Relaxed structures from a DFT study of Bi on As's site at the antiphase boundary on (110) in GaAs (F-43m); after sliding sideways from the ideal structure

They can include metastable forms, forms that only their symmetry keeps from distorting, and reference structures, such as a clean host or a free molecule. Many lattices were held, and may come from another functional. Learned potentials proposed many of the starting structures, and made any amorphous part.

A periodic cell with the fault and a point defect at one site (107 As, 1 Bi and 108 Ga atoms), relaxed in r2SCAN:
216
Lattice="0 11.3437 0 -12.0318 0 0 0 0 36.1827" pbc="T T T"
As -12.03 4.412 0.947
As -8.019 4.411 0.948
As -4.008 4.41 0.948
As -12.03 10.083 0.946
As -8.019 10.082 0.947
As -4.008 10.083 0.948
Ga -10.025 2.996 0.957
Ga -6.014 2.995 0.96
Ga -2.003 2.995 0.96
Ga -10.025 8.666 0.96
Ga -6.013 8.666 0.96
Ga -2.004 8.667 0.959
Ga -8.02 0.158 2.942
Ga -4.009 0.159 2.943
Ga 0.001 0.158 2.942
Ga -8.02 5.83 2.944
Ga -4.009 5.829 2.944
Ga 0.001 5.83 2.943
As -10.025 1.575 2.965
As -6.015 1.575 2.971
As -2.003 1.576 2.971
As -10.025 7.246 2.971
As -6.014 7.246 2.97
As -2.004 7.246 2.97
As -8.02 4.427 4.944
As -4.01 4.425 4.944
As 0.001 4.428 4.944
As -8.019 10.097 4.942
As -4.01 10.099 4.943
As 0 10.097 4.941
Ga -10.026 3.017 4.96
Ga -6.016 3.016 4.97
Ga -2.004 3.016 4.969
Ga -10.025 8.689 4.968
Ga -6.014 8.688 4.967
Ga -2.005 8.688 4.967
As -10.026 1.493 6.917
As -6.017 1.493 6.933
As -2.003 1.493 6.933
As -10.026 7.171 6.935
As -6.014 7.168 6.932
As -2.007 7.169 6.932
Ga -12.031 0.037 7.037
Ga -8.022 0.038 7.037
Ga -4.01 0.04 7.04
Ga -8.021 5.716 7.039
Ga -4.01 5.712 7.039
Ga 0 5.716 7.039
Ga -8.023 4.215 8.928
Ga -4.011 4.205 8.925
Ga 0 4.214 8.927
Ga -8.021 9.883 8.93
Ga -4.011 9.884 8.931
Ga -0.002 9.882 8.929
As -10.027 2.756 9.013
As -6.02 2.757 9.032
As -2.002 2.757 9.032
As -10.027 8.427 9.04
As -6.015 8.426 9.035
As -2.007 8.426 9.035
Ga -10.028 1.237 10.967
Ga -6.022 1.241 11
Ga -2.002 1.242 11
As -8.022 5.494 11.029
As -4.012 5.481 11.023
As -0.003 5.494 11.028
Ga -10.029 6.903 11.005
Ga -6.01 6.897 10.993
Ga -2.015 6.897 10.994
As -8.023 11.168 11.025
As -4.012 11.186 11.019
As -0.001 11.168 11.025
As -10.028 2.676 12.957
As -6.017 2.677 13.008
As -2.008 2.677 13.008
Ga -8.018 4.094 13.035
Ga -4.013 4.098 13.039
Ga -0.007 4.095 13.036
As -10.029 8.346 13.003
As -5.994 8.35 12.979
As -2.033 8.351 12.979
Ga -8.005 9.74 13.012
Ga -0.021 9.74 13.012
Ga -4.013 9.791 13.019
Ga -10.028 1.152 14.875
Ga -6.021 1.261 15.02
Ga -2.004 1.262 15.021
As -4.013 5.516 15.04
As -7.998 5.553 15.011
As -0.03 5.555 15.012
Ga -10.03 6.938 15.025
Ga -5.999 6.96 15.004
Ga -2.029 6.961 15.004
As -7.999 11.143 15.009
As -0.026 11.143 15.009
As -4.012 11.19 15.035
Bi -10.03 2.672 17.043
As -5.994 2.674 17.042
As -2.033 2.675 17.042
Ga -4.013 4.092 17.042
Ga -7.888 4.207 17.041
Ga -0.139 4.208 17.041
As -10.029 8.347 17.043
As -6.013 8.352 17.042
As -2.015 8.352 17.042
Ga -8.024 9.763 17.042
Ga -4.014 9.778 17.042
Ga -0.003 9.763 17.042
As -4.013 5.516 19.045
As -4.013 11.19 19.049
Ga -6.021 1.262 19.065
Ga -2.005 1.261 19.064
As -7.997 5.553 19.072
As -0.03 5.553 19.072
Ga -10.029 6.937 19.059
Ga -5.999 6.96 19.079
Ga -2.028 6.96 19.08
As -7.999 11.144 19.075
As -0.027 11.143 19.076
Ga -10.029 1.153 19.21
Ga -8.018 4.093 21.048
Ga -4.012 4.097 21.044
Ga -0.007 4.093 21.048
As -10.028 2.675 21.129
As -6.017 2.677 21.078
As -2.008 2.676 21.077
As -10.028 8.345 21.081
As -5.993 8.35 21.105
As -2.032 8.35 21.105
Ga -8.005 9.739 21.071
Ga -0.02 9.739 21.072
Ga -4.013 9.79 21.065
Ga -10.027 1.235 23.118
Ga -6.021 1.24 23.084
Ga -2.002 1.24 23.083
As -8.021 5.493 23.055
As -4.012 5.48 23.061
As -0.003 5.493 23.055
Ga -10.028 6.902 23.078
Ga -6.01 6.896 23.09
Ga -2.015 6.896 23.091
As -8.022 11.167 23.059
As -4.011 11.184 23.066
As -0.001 11.167 23.059
As -10.027 8.426 25.044
As -6.015 8.425 25.049
As -2.007 8.425 25.049
As -10.026 2.755 25.071
As -6.02 2.756 25.052
As -2.002 2.757 25.051
Ga -8.022 4.213 25.156
Ga -4.011 4.204 25.159
Ga 0.001 4.213 25.156
Ga -8.02 9.881 25.155
Ga -4.011 9.883 25.154
Ga -0.001 9.881 25.155
Ga -12.03 0.037 27.046
Ga -8.022 0.037 27.046
Ga -4.01 0.04 27.043
Ga -8.02 5.715 27.044
Ga -4.01 5.711 27.044
Ga 0.001 5.715 27.043
As -10.026 7.17 27.149
As -10.026 1.493 27.167
As -6.017 1.493 27.152
As -2.003 1.493 27.151
As -6.014 7.168 27.153
As -2.006 7.168 27.152
Ga -10.025 3.017 29.123
Ga -6.016 3.016 29.115
Ga -2.003 3.016 29.115
As -12.03 4.428 29.139
As -8.02 4.428 29.139
As -4.01 4.425 29.139
Ga -10.025 8.688 29.116
Ga -6.014 8.688 29.117
Ga -2.005 8.688 29.117
As -8.019 10.097 29.142
As -4.009 10.099 29.14
As 0.001 10.097 29.142
Ga -12.03 0.158 31.141
Ga -8.019 0.158 31.141
Ga -4.008 0.159 31.14
As -10.025 1.575 31.118
As -6.014 1.575 31.114
As -2.003 1.576 31.113
Ga -12.03 5.83 31.139
Ga -8.019 5.83 31.14
Ga -4.008 5.829 31.14
As -10.025 7.246 31.113
As -6.013 7.246 31.114
As -2.004 7.246 31.114
Ga -10.024 2.996 33.126
Ga -6.014 2.994 33.125
Ga -2.003 2.995 33.124
As -12.029 4.412 33.136
As -8.019 4.412 33.137
As -4.009 4.411 33.137
Ga -10.024 8.667 33.124
Ga -6.013 8.666 33.125
Ga -2.004 8.667 33.124
As -12.03 10.083 33.137
As -8.018 10.082 33.137
As -4.009 10.084 33.136
Ga -12.03 0.159 35.133
Ga -8.019 0.158 35.133
Ga -4.008 0.159 35.133
As -10.024 1.576 35.133
As -6.014 1.576 35.134
As -2.003 1.577 35.133
Ga -12.03 5.832 35.132
Ga -8.019 5.831 35.133
Ga -4.008 5.83 35.133
As -10.024 7.248 35.133
As -6.013 7.247 35.134
As -2.004 7.248 35.133
